Relaxed structures: P21/m HfTe3(001) on C2/m GaTe(20-1)

6 cells of HfTe3(001) on 3 of GaTe(20-1), with [100] along [010]; the film is strained by +3.5% and +0.4% in the plane and −0.5% along its normal. The learned potential PET-MAD placed the film on the substrate, for up to three pairs of terminations. DFT then relaxed up to 6 Å on each side of the interface, with the rest of the substrate held and the rest of the film rigid, and the same atoms of each slab alone.

The interface (54 Ga, 24 Hf and 126 Te atoms), relaxed in r2SCAN+rVV10:
204
Lattice="-12.2137 0 0 -6.1069 -11.8419 0 0 0 53.76" pbc="T T F"
Te -10.179 -2.716 6.833
Te -6.107 -2.716 6.833
Te -2.036 -2.716 6.833
Te -14.253 -10.886 7.557
Te -10.182 -10.886 7.557
Te -6.111 -10.886 7.557
Te -12.216 -6.365 7.661
Te -8.144 -6.365 7.661
Te -4.073 -6.365 7.661
Ga -12.217 -1.634 8.184
Ga -8.146 -1.634 8.184
Ga -4.075 -1.634 8.184
Ga -14.256 -4.822 8.446
Ga -10.184 -4.822 8.446
Ga -6.113 -4.822 8.446
Ga -16.29 -10.267 9.185
Ga -12.219 -10.267 9.185
Ga -8.148 -10.267 9.185
Ga -16.285 -7.938 9.853
Ga -12.214 -7.938 9.853
Ga -8.143 -7.938 9.853
Ga -12.212 -1.551 10.599
Ga -8.141 -1.551 10.599
Ga -4.07 -1.551 10.599
Ga -14.25 -4.721 10.863
Ga -10.179 -4.721 10.863
Ga -6.107 -4.721 10.863
Te -10.178 -0.006 11.366
Te -6.107 -0.006 11.366
Te -2.036 -0.006 11.366
Te -14.249 -7.308 11.484
Te -10.178 -7.308 11.484
Te -6.107 -7.308 11.484
Te -12.214 -3.644 12.217
Te -8.143 -3.644 12.217
Te -4.071 -3.644 12.217
Te -14.249 -9.995 14.371
Te -10.178 -9.995 14.371
Te -6.107 -9.995 14.371
Te -12.214 -6.331 15.104
Te -8.143 -6.331 15.104
Te -4.071 -6.331 15.104
Te -10.178 -1.791 15.222
Te -6.107 -1.791 15.222
Te -2.036 -1.791 15.222
Ga -16.285 -8.925 15.714
Ga -12.214 -8.925 15.714
Ga -8.143 -8.925 15.714
Ga -12.214 -0.243 15.996
Ga -8.143 -0.243 15.996
Ga -4.071 -0.243 15.996
Ga -14.249 -5.716 16.736
Ga -10.178 -5.716 16.736
Ga -6.107 -5.716 16.736
Ga -10.178 -3.376 17.395
Ga -6.107 -3.376 17.395
Ga -2.036 -3.376 17.395
Ga -16.285 -8.85 18.134
Ga -12.214 -8.85 18.134
Ga -8.143 -8.85 18.134
Ga -12.214 -0.168 18.416
Ga -8.142 -0.168 18.416
Ga -4.071 -0.168 18.416
Te -14.249 -7.301 18.908
Te -10.178 -7.301 18.908
Te -6.107 -7.301 18.908
Te -12.214 -2.761 19.026
Te -8.143 -2.761 19.026
Te -4.071 -2.761 19.026
Te -16.285 -10.939 19.759
Te -12.214 -10.939 19.759
Te -8.143 -10.939 19.759
Te -12.214 -5.449 21.913
Te -8.143 -5.449 21.913
Te -4.071 -5.449 21.913
Te -10.178 -1.785 22.646
Te -6.107 -1.785 22.646
Te -2.036 -1.785 22.646
Te -14.248 -9.131 22.731
Te -10.173 -9.138 22.722
Te -6.11 -9.125 22.733
Ga -14.249 -4.371 23.249
Ga -6.107 -4.372 23.249
Ga -10.178 -4.374 23.259
Ga -12.205 -7.584 23.474
Ga -8.15 -7.577 23.484
Ga -4.07 -7.58 23.478
Ga -12.214 -1.184 24.28
Ga -8.143 -1.188 24.282
Ga -4.071 -1.192 24.283
Ga -14.253 -10.692 24.93
Ga -10.178 -10.695 24.924
Ga -6.105 -10.688 24.929
Ga -14.249 -4.278 25.662
Ga -10.182 -4.289 25.68
Ga -6.11 -4.28 25.662
Ga -12.197 -7.521 25.883
Ga -8.165 -7.516 25.896
Ga -4.069 -7.524 25.886
Te -4.075 -2.754 26.48
Te -12.217 -2.744 26.474
Te -8.144 -2.748 26.476
Te -16.286 -10.093 26.571
Te -12.214 -10.094 26.557
Te -8.143 -10.093 26.559
Te -14.239 -6.432 27.182
Te -10.189 -6.428 27.238
Te -6.112 -6.431 27.188
Te -12.002 -8.364 30.336
Te -8.666 -8.373 30.331
Te -12.004 -4.425 30.313
Te -8.66 -4.42 30.306
Te -12.007 -0.461 30.295
Te -8.661 -0.466 30.282
Te -5.901 -0.48 30.303
Te -2.553 -0.481 30.287
Te -14.779 -8.383 30.357
Te -5.89 -8.387 30.379
Te -5.888 -4.397 30.383
Te -2.564 -4.405 30.355
Hf -13.385 -10.35 32.015
Hf -7.296 -10.353 32.02
Hf -13.385 -6.392 32.025
Hf -7.296 -6.392 32.026
Hf -13.379 -2.436 32.01
Hf -7.302 -2.434 32.016
Te -16.437 -10.342 33.093
Te -10.332 -10.343 33.09
Te -10.332 -6.391 33.093
Te -4.223 -6.391 33.098
Te -10.332 -2.44 33.088
Te -4.223 -2.44 33.093
Te -13.389 -8.372 34.167
Te -7.292 -8.372 34.169
Te -13.387 -4.412 34.165
Te -7.294 -4.412 34.168
Te -7.288 -0.471 34.169
Te -1.18 -0.476 34.169
Hf -16.432 -8.363 35.248
Hf -10.325 -8.363 35.248
Hf -10.325 -4.415 35.248
Hf -4.218 -4.415 35.248
Hf -10.325 -0.468 35.248
Hf -4.218 -0.468 35.248
Te -11.754 -10.3 36.888
Te -5.647 -10.3 36.888
Te -11.754 -6.352 36.888
Te -5.647 -6.352 36.888
Te -11.754 -2.405 36.888
Te -5.647 -2.405 36.888
Te -15.056 -10.381 36.959
Te -8.949 -10.381 36.959
Te -15.056 -6.434 36.959
Te -8.949 -6.434 36.959
Te -8.949 -2.486 36.959
Te -2.842 -2.486 36.959
Te -13.32 -8.333 40.289
Te -7.213 -8.333 40.289
Te -13.32 -4.386 40.289
Te -7.213 -4.386 40.289
Te -7.213 -0.439 40.289
Te -1.106 -0.439 40.289
Te -10.524 -8.396 40.376
Te -4.417 -8.396 40.376
Te -10.524 -4.449 40.376
Te -4.417 -4.449 40.376
Te -10.524 -0.501 40.376
Te -4.417 -0.501 40.376
Hf -11.956 -10.335 42.011
Hf -5.849 -10.335 42.011
Hf -11.956 -6.388 42.011
Hf -5.849 -6.388 42.011
Hf -11.956 -2.44 42.011
Hf -5.849 -2.44 42.011
Te -14.975 -10.341 43.1
Te -8.868 -10.341 43.1
Te -14.975 -6.394 43.1
Te -8.868 -6.394 43.1
Te -8.868 -2.447 43.1
Te -2.761 -2.447 43.1
Te -11.933 -8.36 44.177
Te -5.826 -8.36 44.177
Te -11.933 -4.413 44.177
Te -5.826 -4.413 44.177
Te -11.933 -0.466 44.177
Te -5.826 -0.466 44.177
Hf -14.959 -8.364 45.257
Hf -8.852 -8.364 45.257
Hf -8.852 -4.417 45.257
Hf -2.746 -4.417 45.257
Hf -8.852 -0.469 45.257
Hf -2.746 -0.469 45.257
Te -16.364 -10.347 46.935
Te -10.257 -10.347 46.935
Te -10.257 -6.399 46.935
Te -4.15 -6.399 46.935
Te -10.257 -2.452 46.935
Te -4.15 -2.452 46.935
Te -13.584 -10.334 46.961
Te -7.477 -10.334 46.961
Te -13.584 -6.387 46.961
Te -7.477 -6.387 46.961
Te -7.477 -2.44 46.961
Te -1.371 -2.44 46.961

The strained slab of P21/m HfTe3(001) alone (24 Hf and 72 Te atoms), relaxed in r2SCAN+rVV10:
96
Lattice="-12.2137 0 0 -6.1069 -11.8419 0 0 0 30.24" pbc="T T F"
Te -14.764 -8.357 6.79
Te -12.016 -8.361 6.818
Te -8.658 -8.358 6.79
Te -5.908 -8.361 6.818
Te -12.016 -4.413 6.818
Te -8.658 -4.411 6.791
Te -5.909 -4.414 6.818
Te -2.551 -4.41 6.791
Te -12.015 -0.466 6.818
Te -8.658 -0.464 6.79
Te -5.909 -0.467 6.818
Te -2.552 -0.462 6.79
Hf -13.401 -10.334 8.51
Hf -7.294 -10.333 8.511
Hf -13.401 -6.386 8.511
Hf -7.294 -6.386 8.511
Hf -13.401 -2.438 8.511
Hf -7.294 -2.439 8.511
Te -16.438 -10.333 9.584
Te -10.332 -10.333 9.584
Te -10.332 -6.386 9.584
Te -4.225 -6.386 9.584
Te -10.331 -2.438 9.584
Te -4.224 -2.438 9.584
Te -13.393 -8.359 10.654
Te -7.287 -8.359 10.655
Te -13.393 -4.411 10.654
Te -7.286 -4.412 10.655
Te -7.286 -0.465 10.654
Te -1.179 -0.464 10.655
Hf -16.426 -8.356 11.741
Hf -10.319 -8.356 11.741
Hf -10.319 -4.409 11.741
Hf -4.213 -4.409 11.741
Hf -10.319 -0.462 11.741
Hf -4.212 -0.462 11.741
Te -11.749 -10.293 13.381
Te -5.642 -10.293 13.381
Te -11.749 -6.346 13.381
Te -5.642 -6.346 13.381
Te -11.749 -2.399 13.381
Te -5.642 -2.399 13.381
Te -15.05 -10.375 13.452
Te -8.944 -10.375 13.452
Te -15.05 -6.428 13.452
Te -8.944 -6.428 13.452
Te -8.944 -2.48 13.452
Te -2.837 -2.48 13.452
Te -13.314 -8.327 16.781
Te -7.207 -8.327 16.781
Te -13.314 -4.38 16.781
Te -7.207 -4.38 16.781
Te -7.207 -0.432 16.781
Te -1.101 -0.432 16.781
Te -10.518 -8.39 16.869
Te -4.412 -8.39 16.869
Te -10.518 -4.443 16.869
Te -4.412 -4.443 16.869
Te -10.518 -0.495 16.869
Te -4.412 -0.495 16.869
Hf -11.95 -10.329 18.504
Hf -5.843 -10.329 18.504
Hf -11.95 -6.382 18.504
Hf -5.843 -6.382 18.504
Hf -11.95 -2.434 18.504
Hf -5.843 -2.434 18.504
Te -14.97 -10.335 19.592
Te -8.863 -10.335 19.592
Te -14.97 -6.388 19.592
Te -8.863 -6.388 19.592
Te -8.863 -2.441 19.592
Te -2.756 -2.441 19.592
Te -11.928 -8.354 20.67
Te -5.821 -8.354 20.67
Te -11.928 -4.407 20.67
Te -5.821 -4.407 20.67
Te -11.928 -0.46 20.67
Te -5.821 -0.46 20.67
Hf -14.954 -8.358 21.749
Hf -8.847 -8.358 21.749
Hf -8.847 -4.41 21.749
Hf -2.74 -4.41 21.749
Hf -8.847 -0.463 21.749
Hf -2.74 -0.463 21.749
Te -16.359 -10.34 23.427
Te -10.252 -10.34 23.427
Te -10.252 -6.393 23.427
Te -4.145 -6.393 23.427
Te -10.252 -2.446 23.427
Te -4.145 -2.446 23.427
Te -13.579 -10.328 23.454
Te -7.472 -10.328 23.454
Te -13.579 -6.381 23.454
Te -7.472 -6.381 23.454
Te -7.472 -2.434 23.454
Te -1.365 -2.434 23.454
